Relaxed structures from a DFT study of interstitial H near the interface of monoclinic HfO2(001) on amorphous SiO2

They can include metastable forms and reference structures, such as a clean host or a free molecule. Learned potentials proposed many of the starting structures, and made any amorphous part.

A periodic cell (HHf50O178Si39, net moment 1 μB), relaxed in r2SCAN:
268
Lattice="11.4649 0 0 0.1224 11.5557 0 0 0 26.6217" pbc="T T T"
O 0.523 4.089 0.046
O 10.482 1.845 0.099
O 2.868 8.651 0.083
O 7.927 8.848 0.111
O 3.439 11.327 0.083
O 1.161 6.736 0.193
O 6.14 4.171 0.297
O 2.765 2.303 0.504
O 9.635 5.304 0.532
O 0.576 9.318 0.509
O 7.44 0.262 0.621
Hf 5.666 11.414 0.692
O 5.45 7.02 0.754
Hf 3.538 6.79 0.945
Hf 9.984 9.026 0.976
Hf 0.769 2.244 1.22
Hf 7.747 4.501 1.239
Hf 9.113 0.797 1.401
Hf 4.717 3.202 1.384
Hf 2.399 10.108 1.545
Hf 0.124 5.593 1.581
O 3.6 4.907 1.739
Hf 6.816 7.995 1.68
O 1.181 0.324 1.768
O 8.301 2.699 1.804
O 5.851 9.737 1.887
O 10.621 7.363 1.996
O 5.467 1.457 2.361
O 10.123 10.7 2.395
O 0.906 3.784 2.539
O 7.743 6.173 2.465
O 3.286 8.367 2.558
O 10.806 1.759 2.738
O 8.607 8.68 2.723
O 6.288 4.032 2.821
O 1.674 6.288 2.805
O 3.855 10.981 2.767
O 3.54 2.868 3.227
O 10.326 5.13 3.237
O 8.137 0.571 3.285
O 1.245 9.751 3.269
O 5.886 7.592 3.498
Hf 0.208 0.016 3.652
Hf 7.139 2.307 3.689
Hf 2.613 4.633 3.69
Hf 9.489 6.983 3.714
Hf 4.832 9.364 3.744
Hf 3.97 1.067 4.027
Hf 1.769 7.945 4.122
Hf 8.664 10.313 4.098
Hf 10.852 3.365 4.157
Hf 6.317 5.698 4.177
O 1.933 0.805 4.398
O 8.849 3.051 4.506
O 4.318 5.405 4.464
O 6.65 10.046 4.453
O 11.223 7.578 4.553
O 5.865 1.327 5.035
O 10.546 10.564 5.043
O 1.307 3.65 5.095
O 8.222 5.938 5.124
O 3.644 8.262 5.15
O 11.146 1.481 5.336
O 4.37 10.741 5.342
O 6.598 3.794 5.388
O 2.055 6.09 5.394
O 8.944 8.398 5.374
O 3.594 2.057 5.902
O 1.361 8.979 5.919
O 8.279 11.307 5.931
O 10.494 4.382 5.97
O 5.954 6.598 6.056
Hf 1.589 1.755 6.283
Hf 10.847 8.631 6.34
Hf 6.278 10.968 6.298
Hf 8.475 4.066 6.358
Hf 3.92 6.369 6.365
Hf 9.904 0.43 6.711
Hf 5.319 2.756 6.718
Hf 3.103 9.673 6.737
Hf 0.775 5.075 6.782
Hf 7.696 7.353 6.798
O 2.132 11.466 7.029
O 8.965 2.245 7.133
O 4.366 4.541 7.126
O 6.712 9.129 7.094
O 11.297 6.857 7.214
O 10.88 10.289 7.641
O 6.217 1.055 7.661
O 1.653 3.363 7.708
O 8.576 5.657 7.788
O 4.002 7.971 7.751
O 4.78 10.534 7.93
O 0.097 1.308 7.952
O 7.013 3.634 8.004
O 2.444 5.934 7.999
O 9.349 8.205 8.035
O 8.831 0.093 8.528
O 4.281 2.439 8.542
O 2.01 9.339 8.499
O 11.165 4.723 8.639
O 6.667 7.042 8.694
Hf 7.906 1.883 8.908
Hf 5.66 8.817 8.947
Hf 1.088 11.133 8.873
Hf 3.332 4.224 8.961
Hf 10.227 6.523 9.067
Hf 4.711 0.606 9.293
Hf 0.17 2.906 9.381
Hf 2.507 7.577 9.424
Hf 9.381 9.843 9.352
Hf 7.094 5.215 9.469
O 2.713 0.268 9.662
O 7.396 9.541 9.722
O 5.088 4.885 9.847
O 9.648 2.445 9.871
O 0.508 7.165 9.875
O 11.262 10.128 10.202
O 6.603 0.838 10.259
O 2.046 3.182 10.291
O 8.984 5.384 10.444
O 4.421 7.785 10.378
O 7.341 3.286 10.545
O 2.76 5.74 10.546
O 5.148 10.254 10.514
O 0.468 0.993 10.552
O 9.674 7.909 10.745
O 4.329 1.622 11.092
O 2.101 8.824 11.116
O 8.973 10.94 11.15
O 11.296 3.847 11.303
Hf 2.325 1.188 11.539
O 6.718 6.054 11.522
Hf 9.25 3.609 11.591
Hf 4.644 5.82 11.646
Hf 7.058 10.45 11.599
Hf 0.123 8.244 11.691
Hf 6.148 2.193 11.814
Hf 10.763 11.516 11.832
Hf 1.702 4.609 11.923
Hf 3.867 9.426 11.885
Hf 8.381 7.004 12.328
O 3.032 11.112 12.344
O 7.499 8.722 12.354
O 5.055 3.8 12.62
O 1.424 6.843 12.59
O 11.014 9.815 12.717
O 9.66 1.617 12.818
O 7.209 0.65 12.888
O 2.527 2.84 12.88
O 3.976 7.7 13.021
O 0.708 0.642 13.15
O 7.646 3.051 13.051
O 5.467 10.448 13.096
O 9.403 4.858 13.151
O 10.497 7.038 13.18
O 3.234 5.38 13.312
Si 3.989 3.008 13.578
Si 2.687 6.886 13.604
O 4.755 1.511 13.65
Si 8.263 1.677 13.653
O 0.516 4.749 13.785
Si 10.535 5.616 13.991
O 1.596 9.801 14.284
Si 5.155 11.523 14.263
O 8.136 6.892 14.354
Si 0.847 11.275 14.464
H 0.757 4.229 14.56
O 3.796 3.438 15.087
O 2.251 7.377 15.093
O 3.949 10.922 15.121
O 10.8 11.039 15.061
O 8.197 1.649 15.28
O 6.153 0.178 15.4
O 8.929 9.143 15.524
O 10.47 5.371 15.594
Si 1.57 8.779 15.555
O 1.558 0.408 15.7
Si 8.234 7.675 15.741
O 11.475 8.628 15.938
Si 10.326 9.79 15.991
Si 6.88 1.344 16.232
Si 2.904 11.083 16.325
O 5.967 2.692 16.405
O 6.769 7.837 16.384
Si 4.578 3.542 16.486
O 4.758 5.127 16.739
O 2.382 9.581 16.723
O 9.058 6.937 16.967
Si 10.27 5.893 17.125
O 10.209 10.341 17.49
O 3.426 0.299 17.578
O 3.527 2.959 17.556
O 0.177 6.597 17.61
O 4.581 7.682 17.637
O 7.195 0.765 17.71
Si 6.091 8.294 17.763
Si 4.217 6.118 17.908
O 6.321 9.881 17.864
O 2.637 5.965 18.129
O 10.019 4.726 18.259
Si 3.079 1.663 18.393
O 1.498 1.677 18.698
Si 7.027 11.061 18.72
Si 1.238 6.373 18.805
Si 10.062 10.576 19.068
O 5.016 5.621 19.222
O 6.674 7.667 19.156
O 8.465 10.667 19.381
O 10.734 0.365 19.468
O 3.971 1.707 19.719
Si 10.726 4.393 19.72
O 0.675 5.186 19.748
O 1.396 7.721 19.658
Si 0.383 1.461 19.86
O 10.773 9.36 19.878
O 5.94 11.357 19.878
O 11.023 2.836 19.982
Si 6.163 6.409 20.037
O 7.412 5.445 20.326
Si 0.749 8.927 20.494
O 1.823 10.151 20.46
Si 4.829 0.77 20.707
O 9.818 4.864 20.975
O 1.189 1.018 21.218
O 5.86 1.703 21.516
O 5.466 6.808 21.456
Si 8.339 5.015 21.58
Si 2.2 11.252 21.606
O 3.809 11.545 21.59
O 5.225 4.186 21.971
O 0.545 8.494 22.045
O 7.755 3.595 22.166
Si 6.252 2.997 22.378
Si 5.029 5.692 22.549
O 8.292 6.198 22.71
O 1.705 10.619 23.036
O 3.536 5.825 23.087
Si 0.733 9.34 23.412
O 5.99 5.826 23.845
O 6.052 2.481 23.907
O 10.758 9.815 23.947
Si 7.376 6.606 24.005
O 10.11 0.705 24.325
O 7.09 8.169 24.263
O 11.236 2.985 24.408
O 1.69 4.704 24.353
O 8.262 10.413 24.495
O 3.519 1.435 24.582
Si 3.206 5.187 24.551
O 1.321 8.404 24.589
O 10.683 5.497 24.753
Si 9.79 10.77 24.801
Si 4.794 2.437 24.902
O 4.122 3.896 24.924
Si 0.318 4.364 25.06
Si 11.08 1.613 25.2
O 8.121 6.027 25.329
Si 7.255 9.419 25.301
O 1.113 1.061 25.658
O 3.447 6.238 25.695
O 5.924 10.207 25.72
Si 9.671 6.218 25.781
Si 2.745 1.095 25.971
O 10.125 7.729 25.999
Si 1.367 8.222 26.19
O 5.203 1.838 26.371
O 9.961 10.772 26.418

A periodic cell (HHf50O178Si39, net moment 1 μB), relaxed in r2SCAN:
268
Lattice="11.4649 0 0 0.1224 11.5557 0 0 0 26.6217" pbc="T T T"
O 0.531 4.079 0.05
O 10.492 1.833 0.1
O 2.88 8.642 0.091
O 7.938 8.839 0.109
O 3.449 11.318 0.085
O 1.173 6.729 0.202
O 6.152 4.162 0.291
O 2.779 2.294 0.51
O 9.649 5.296 0.53
O 0.588 9.31 0.515
O 7.452 0.25 0.625
Hf 5.677 11.405 0.692
O 5.458 7.01 0.76
Hf 3.546 6.781 0.955
Hf 9.996 9.018 0.978
Hf 0.78 2.235 1.22
Hf 7.758 4.494 1.232
Hf 9.124 0.788 1.403
Hf 4.731 3.195 1.384
Hf 2.411 10.101 1.55
Hf 0.137 5.583 1.583
O 3.61 4.896 1.742
Hf 6.828 7.988 1.677
O 1.192 0.315 1.77
O 8.311 2.691 1.799
O 5.861 9.728 1.887
O 10.634 7.355 1.997
O 5.481 1.45 2.362
O 10.137 10.693 2.399
O 0.921 3.775 2.541
O 7.756 6.167 2.457
O 3.299 8.36 2.566
O 10.818 1.752 2.738
O 8.62 8.674 2.721
O 6.299 4.027 2.812
O 1.688 6.281 2.812
O 3.869 10.975 2.769
O 3.559 2.862 3.235
O 10.341 5.124 3.238
O 8.152 0.566 3.289
O 1.259 9.745 3.277
O 5.903 7.59 3.499
Hf 0.221 0.01 3.655
Hf 7.151 2.303 3.683
Hf 2.629 4.625 3.695
Hf 9.503 6.977 3.711
Hf 4.848 9.358 3.745
Hf 3.984 1.059 4.029
Hf 1.784 7.937 4.128
Hf 8.679 10.306 4.1
Hf 10.869 3.357 4.155
Hf 6.33 5.692 4.168
O 1.946 0.802 4.398
O 8.864 3.049 4.496
O 4.33 5.409 4.46
O 6.665 10.044 4.452
O 11.237 7.571 4.556
O 5.881 1.321 5.036
O 10.562 10.557 5.048
O 1.323 3.642 5.097
O 8.233 5.935 5.111
O 3.662 8.255 5.157
O 11.159 1.475 5.338
O 4.381 10.732 5.344
O 6.608 3.789 5.37
O 2.072 6.087 5.408
O 8.96 8.397 5.368
O 3.609 2.039 5.911
O 1.379 8.97 5.927
O 8.296 11.293 5.939
O 10.51 4.378 5.967
O 5.968 6.594 6.051
Hf 1.605 1.748 6.281
Hf 8.487 4.052 6.345
Hf 10.862 8.632 6.338
Hf 6.291 10.971 6.295
Hf 3.939 6.365 6.37
Hf 9.913 0.43 6.718
Hf 5.337 2.758 6.716
Hf 3.125 9.657 6.742
Hf 0.785 5.073 6.782
Hf 7.707 7.358 6.782
O 2.14 11.444 7.024
O 8.962 2.228 7.118
O 4.366 4.534 7.113
O 6.731 9.139 7.097
O 11.32 6.864 7.222
O 6.232 1.052 7.663
O 1.668 3.362 7.705
O 10.897 10.281 7.652
O 8.59 5.661 7.762
O 4.023 7.962 7.765
O 0.119 1.299 7.949
O 4.797 10.527 7.93
O 7.025 3.636 7.969
O 2.459 5.931 8.032
O 9.361 8.207 8.029
O 4.312 2.453 8.548
O 2.034 9.311 8.52
O 8.861 0.097 8.553
O 11.185 4.729 8.627
O 6.683 7.071 8.669
Hf 7.92 1.884 8.936
Hf 5.679 8.823 8.946
Hf 1.114 11.126 8.861
Hf 3.341 4.225 8.966
Hf 10.236 6.519 9.06
Hf 4.753 0.61 9.278
Hf 0.185 2.909 9.366
Hf 7.113 5.227 9.407
Hf 2.518 7.552 9.448
Hf 9.392 9.828 9.352
O 2.74 0.276 9.627
O 7.414 9.553 9.741
O 9.658 2.541 9.778
O 5.083 4.973 9.812
O 0.544 7.096 9.909
O 11.294 10.111 10.204
O 6.628 0.795 10.262
O 2.06 3.177 10.299
O 8.967 5.423 10.409
O 4.435 7.755 10.393
O 7.233 3.41 10.492
O 5.149 10.233 10.528
O 0.489 0.98 10.557
O 2.825 5.605 10.643
O 9.708 7.924 10.727
O 4.377 1.593 11.072
O 2.115 8.802 11.128
O 9.015 10.958 11.175
O 11.268 3.817 11.273
Hf 2.389 1.23 11.471
Hf 9.157 3.615 11.522
O 6.717 6.138 11.515
Hf 4.722 5.913 11.621
Hf 7.083 10.456 11.627
Hf 0.14 8.166 11.71
Hf 6.241 2.188 11.795
Hf 10.829 11.397 11.799
Hf 3.852 9.468 11.901
Hf 1.562 4.562 12.035
O 2.946 11.13 12.331
Hf 8.423 7 12.364
O 7.559 8.755 12.382
O 5.047 3.862 12.459
O 1.469 6.821 12.597
O 11.071 9.755 12.733
O 2.58 2.868 12.836
O 7.319 0.622 12.965
O 4.005 7.715 13.008
O 9.733 1.675 13.087
O 9.345 4.885 13.087
O 5.456 10.531 13.092
O 0.588 0.685 13.244
O 7.59 3.08 13.164
O 10.493 7.014 13.17
O 3.315 5.373 13.288
Si 4.046 3.104 13.518
O 4.847 1.605 13.6
H 10.559 1.777 13.608
Si 2.736 6.861 13.604
O 0.474 4.708 13.67
Si 8.189 1.727 13.79
Si 10.58 5.519 13.93
Si 5.043 0.067 14.254
O 8.056 6.885 14.344
O 1.601 9.826 14.304
Si 0.807 11.266 14.526
O 3.898 3.481 15.043
O 2.307 7.391 15.079
O 10.757 10.995 15.095
O 3.896 11.096 15.062
O 6.126 0.24 15.436
O 8.179 1.695 15.404
O 10.398 5.336 15.538
O 8.963 9.061 15.524
Si 1.624 8.784 15.562
Si 8.209 7.623 15.749
O 1.485 0.39 15.781
O 11.543 8.637 15.996
Si 10.329 9.73 16.032
Si 6.84 1.374 16.327
Si 2.906 11.122 16.324
O 6.754 7.845 16.398
O 5.949 2.723 16.508
Si 4.559 3.576 16.497
O 2.486 9.584 16.695
O 4.739 5.155 16.765
O 9.009 6.86 16.968
Si 10.239 5.819 17.07
O 3.463 2.979 17.516
O 10.153 10.268 17.528
O 3.438 0.323 17.579
O 0.134 6.543 17.569
O 4.564 7.701 17.659
O 7.158 0.77 17.785
Si 6.08 8.296 17.779
Si 4.186 6.142 17.929
O 6.311 9.884 17.882
O 2.607 5.989 18.123
O 9.997 4.661 18.223
Si 3.063 1.687 18.385
O 1.488 1.663 18.712
Si 1.186 6.356 18.773
Si 6.997 11.048 18.771
Si 10.026 10.555 19.099
O 6.662 7.667 19.171
O 4.97 5.644 19.252
O 10.713 0.35 19.44
O 8.434 10.663 19.431
O 1.319 7.711 19.626
O 3.978 1.739 19.7
Si 10.699 4.365 19.689
O 0.647 5.162 19.721
Si 0.356 1.443 19.854
O 10.729 9.362 19.944
O 5.895 11.33 19.915
O 10.995 2.814 19.982
Si 6.142 6.413 20.05
O 7.381 5.433 20.324
Si 0.718 8.905 20.506
O 1.8 10.126 20.464
Si 4.796 0.783 20.707
O 9.796 4.856 20.941
O 1.139 0.994 21.221
O 5.836 1.705 21.518
O 5.469 6.816 21.48
O 3.643 0.013 21.58
Si 8.326 5.004 21.564
Si 2.166 11.239 21.603
O 5.222 4.189 21.985
O 0.553 8.457 22.058
O 7.751 3.582 22.155
Si 6.247 2.994 22.378
Si 5.032 5.695 22.566
O 8.29 6.183 22.701
O 1.691 10.602 23.037
O 3.539 5.827 23.104
Si 0.733 9.315 23.417
O 6.061 2.473 23.908
O 5.996 5.822 23.86
Si 7.387 6.598 24.002
O 10.755 9.786 23.951
O 10.132 0.686 24.322
O 7.108 8.162 24.26
O 11.235 2.976 24.411
O 1.703 4.679 24.359
O 8.268 10.413 24.499
O 3.531 1.428 24.585
Si 3.214 5.175 24.562
O 1.331 8.392 24.598
O 10.701 5.493 24.754
Si 9.799 10.755 24.801
Si 4.806 2.429 24.905
O 4.135 3.888 24.933
Si 0.327 4.352 25.062
Si 11.091 1.601 25.201
O 8.138 6.019 25.324
Si 7.265 9.412 25.299
O 1.126 1.058 25.663
O 3.45 6.225 25.709
O 5.933 10.196 25.722
Si 9.686 6.212 25.781
Si 2.758 1.088 25.975
O 10.138 7.722 26.002
Si 1.379 8.214 26.198
O 5.216 1.827 26.373
O 9.972 10.761 26.419

A periodic cell (HHf50O178Si39, charge -1), relaxed in r2SCAN:
268
Lattice="11.4649 0 0 0.1224 11.5557 0 0 0 26.6217" pbc="T T T"
O 0.523 4.08 0.042
O 10.479 1.833 0.092
O 2.86 8.645 0.077
O 7.923 8.835 0.102
O 3.438 11.32 0.076
O 1.155 6.731 0.192
O 6.142 4.167 0.293
O 2.764 2.295 0.504
O 9.633 5.294 0.519
O 0.569 9.31 0.505
O 7.436 0.249 0.614
O 5.436 7.017 0.748
Hf 5.66 11.403 0.691
Hf 3.525 6.783 0.951
Hf 9.978 9.017 0.975
Hf 0.765 2.232 1.217
Hf 7.748 4.49 1.237
Hf 9.107 0.786 1.398
Hf 4.717 3.195 1.385
Hf 2.392 10.099 1.544
Hf 0.12 5.583 1.58
O 3.597 4.898 1.735
Hf 6.807 7.985 1.675
O 1.176 0.313 1.761
O 8.297 2.685 1.795
O 5.845 9.728 1.88
O 10.616 7.354 1.99
O 5.461 1.443 2.352
O 10.118 10.688 2.388
O 0.902 3.772 2.534
O 7.735 6.165 2.451
O 3.278 8.357 2.553
O 10.8 1.747 2.729
O 8.601 8.67 2.715
O 6.284 4.018 2.815
O 1.67 6.276 2.805
O 3.85 10.97 2.758
O 3.54 2.86 3.224
O 10.318 5.119 3.223
O 8.133 0.561 3.278
O 1.239 9.741 3.266
O 5.878 7.584 3.49
Hf 0.2 0.007 3.654
Hf 7.135 2.297 3.69
Hf 2.608 4.622 3.696
Hf 9.483 6.975 3.711
Hf 4.825 9.355 3.745
Hf 3.963 1.056 4.026
Hf 1.761 7.935 4.13
Hf 8.654 10.302 4.1
Hf 10.849 3.355 4.154
Hf 6.309 5.689 4.174
O 1.926 0.796 4.388
O 6.64 10.04 4.442
O 8.845 3.043 4.492
O 4.31 5.395 4.458
O 11.216 7.563 4.551
O 5.858 1.319 5.026
O 10.539 10.556 5.037
O 1.303 3.64 5.088
O 8.214 5.933 5.104
O 3.638 8.256 5.146
O 11.139 1.472 5.327
O 4.359 10.734 5.333
O 6.595 3.785 5.383
O 2.054 6.082 5.402
O 8.939 8.392 5.363
O 3.586 2.04 5.897
O 1.353 8.965 5.918
O 8.268 11.294 5.924
O 10.489 4.381 5.95
O 5.945 6.587 6.042
Hf 1.581 1.734 6.286
Hf 10.837 8.624 6.347
Hf 6.263 10.962 6.3
Hf 8.471 4.052 6.355
Hf 3.914 6.359 6.376
Hf 9.891 0.42 6.717
Hf 5.309 2.749 6.719
Hf 3.096 9.66 6.746
Hf 0.766 5.062 6.788
Hf 7.69 7.345 6.789
O 2.11 11.439 7.015
O 8.954 2.236 7.12
O 4.357 4.535 7.121
O 6.692 9.117 7.07
O 11.308 6.857 7.22
O 10.873 10.277 7.638
O 6.206 1.048 7.652
O 1.645 3.346 7.694
O 3.99 7.954 7.75
O 8.567 5.65 7.753
O 0.088 1.289 7.938
O 4.771 10.528 7.917
O 7.006 3.623 8.004
O 2.436 5.912 8.033
O 9.341 8.197 8.023
O 8.821 0.086 8.519
O 4.279 2.443 8.529
O 2.007 9.309 8.511
O 11.146 4.704 8.605
O 6.655 7.03 8.667
Hf 7.891 1.875 8.927
Hf 5.647 8.809 8.93
Hf 1.075 11.12 8.888
Hf 3.322 4.213 8.977
Hf 10.223 6.517 9.066
Hf 4.713 0.619 9.308
Hf 0.159 2.889 9.365
Hf 7.088 5.205 9.446
Hf 9.363 9.837 9.372
Hf 2.482 7.556 9.466
O 2.696 0.304 9.618
O 7.376 9.523 9.689
O 9.633 2.432 9.852
O 5.086 4.892 9.851
O 0.518 7.087 9.914
O 11.245 10.132 10.203
O 6.609 0.86 10.255
O 2.018 3.184 10.281
O 8.963 5.382 10.373
O 4.426 7.746 10.374
O 0.442 0.995 10.543
O 5.118 10.241 10.487
O 7.343 3.299 10.576
O 2.832 5.603 10.64
O 9.688 7.918 10.714
O 4.335 1.631 11.074
O 2.087 8.802 11.107
O 11.242 3.863 11.233
O 8.93 10.953 11.15
Hf 2.321 1.209 11.519
O 6.71 6.113 11.504
Hf 9.198 3.609 11.56
Hf 7.002 10.427 11.596
Hf 4.707 5.884 11.654
Hf 0.111 8.267 11.71
Hf 10.588 0.006 11.857
Hf 6.165 2.156 11.92
Hf 3.875 9.426 11.903
Hf 1.538 4.581 12.02
O 3.016 11.111 12.251
Hf 8.417 7.024 12.363
O 7.553 8.741 12.361
O 5.026 3.887 12.524
O 1.442 6.851 12.569
O 10.992 9.849 12.711
O 9.612 1.631 12.797
O 2.534 2.894 12.818
O 6.71 0.484 12.91
O 9.351 4.986 13.027
O 4.004 7.616 12.961
O 0.724 0.665 13.123
O 7.692 3.029 13.15
O 5.385 10.211 13.114
O 10.49 7.104 13.179
O 3.242 5.336 13.289
O 4.792 1.667 13.612
Si 3.978 3.121 13.555
O 0.447 4.76 13.642
Si 2.698 6.841 13.582
Si 10.583 5.605 13.912
Si 5.312 0.044 14.052
Si 8.828 2.317 14.114
O 1.641 9.815 14.207
O 8.088 6.918 14.359
Si 0.899 11.295 14.437
H 9.859 3.178 14.678
O 4.053 11.213 14.899
O 3.787 3.507 15.077
O 2.315 7.396 15.057
O 10.86 11.059 15.057
O 6.227 0.13 15.407
O 8.207 1.686 15.473
O 10.417 5.448 15.521
Si 1.718 8.838 15.515
O 9.076 9.087 15.512
O 1.616 0.404 15.668
Si 8.264 7.685 15.747
Si 10.422 9.813 16.007
O 0.196 8.747 16.051
Si 3.093 11.178 16.15
Si 6.843 1.314 16.278
O 5.897 2.648 16.427
O 6.806 7.93 16.382
Si 4.541 3.538 16.488
O 2.681 9.633 16.552
O 4.783 5.113 16.771
O 9.023 6.912 16.993
Si 10.259 5.881 17.065
O 3.543 0.356 17.472
O 10.192 10.384 17.49
O 3.466 2.998 17.565
O 0.156 6.596 17.571
O 4.595 7.665 17.617
O 7.107 0.773 17.789
Si 6.088 8.304 17.759
Si 4.207 6.114 17.907
O 6.259 9.889 17.915
O 2.623 5.985 18.102
O 10.029 4.7 18.202
Si 3.092 1.641 18.344
O 1.515 1.557 18.675
Si 1.216 6.389 18.761
Si 6.987 11.051 18.767
O 6.671 7.655 19.147
Si 10.035 10.583 19.068
O 4.965 5.641 19.257
O 8.441 10.648 19.393
O 10.695 0.37 19.5
O 1.379 7.742 19.616
O 3.972 1.672 19.687
Si 10.727 4.388 19.663
O 0.654 5.219 19.727
Si 0.388 1.44 19.835
O 11.076 2.843 19.924
O 10.755 9.365 19.874
Si 6.145 6.413 20.034
O 5.933 11.309 19.968
O 7.383 5.429 20.312
Si 0.734 8.929 20.475
O 1.807 10.156 20.46
Si 4.804 0.761 20.715
O 9.798 4.827 20.921
O 1.167 1.024 21.22
O 5.822 1.716 21.519
Si 8.331 4.997 21.546
O 5.479 6.822 21.468
O 3.656 0.005 21.613
Si 2.174 11.258 21.607
O 5.216 4.197 21.979
O 0.541 8.484 22.029
O 7.746 3.585 22.152
Si 6.239 3.002 22.373
Si 5.031 5.705 22.553
O 8.296 6.181 22.683
O 1.677 10.616 23.035
O 3.538 5.838 23.095
Si 0.717 9.326 23.399
O 5.995 5.83 23.847
O 6.054 2.485 23.907
O 10.737 9.791 23.934
Si 7.39 6.601 23.982
O 7.109 8.165 24.245
O 10.119 0.69 24.317
O 1.696 4.683 24.346
O 11.229 2.977 24.405
O 8.252 10.418 24.494
O 3.519 1.437 24.581
Si 3.206 5.184 24.551
O 1.309 8.397 24.583
O 10.696 5.494 24.747
Si 9.785 10.758 24.793
Si 4.797 2.437 24.901
O 4.127 3.896 24.924
Si 0.322 4.354 25.055
Si 11.081 1.603 25.196
O 8.134 6.019 25.303
Si 7.253 9.411 25.293
O 1.115 1.057 25.653
O 3.433 6.232 25.699
O 5.919 10.192 25.715
Si 9.677 6.211 25.772
Si 2.747 1.091 25.969
O 10.126 7.723 25.993
Si 1.36 8.215 26.184
O 5.204 1.833 26.368
O 9.959 10.76 26.409
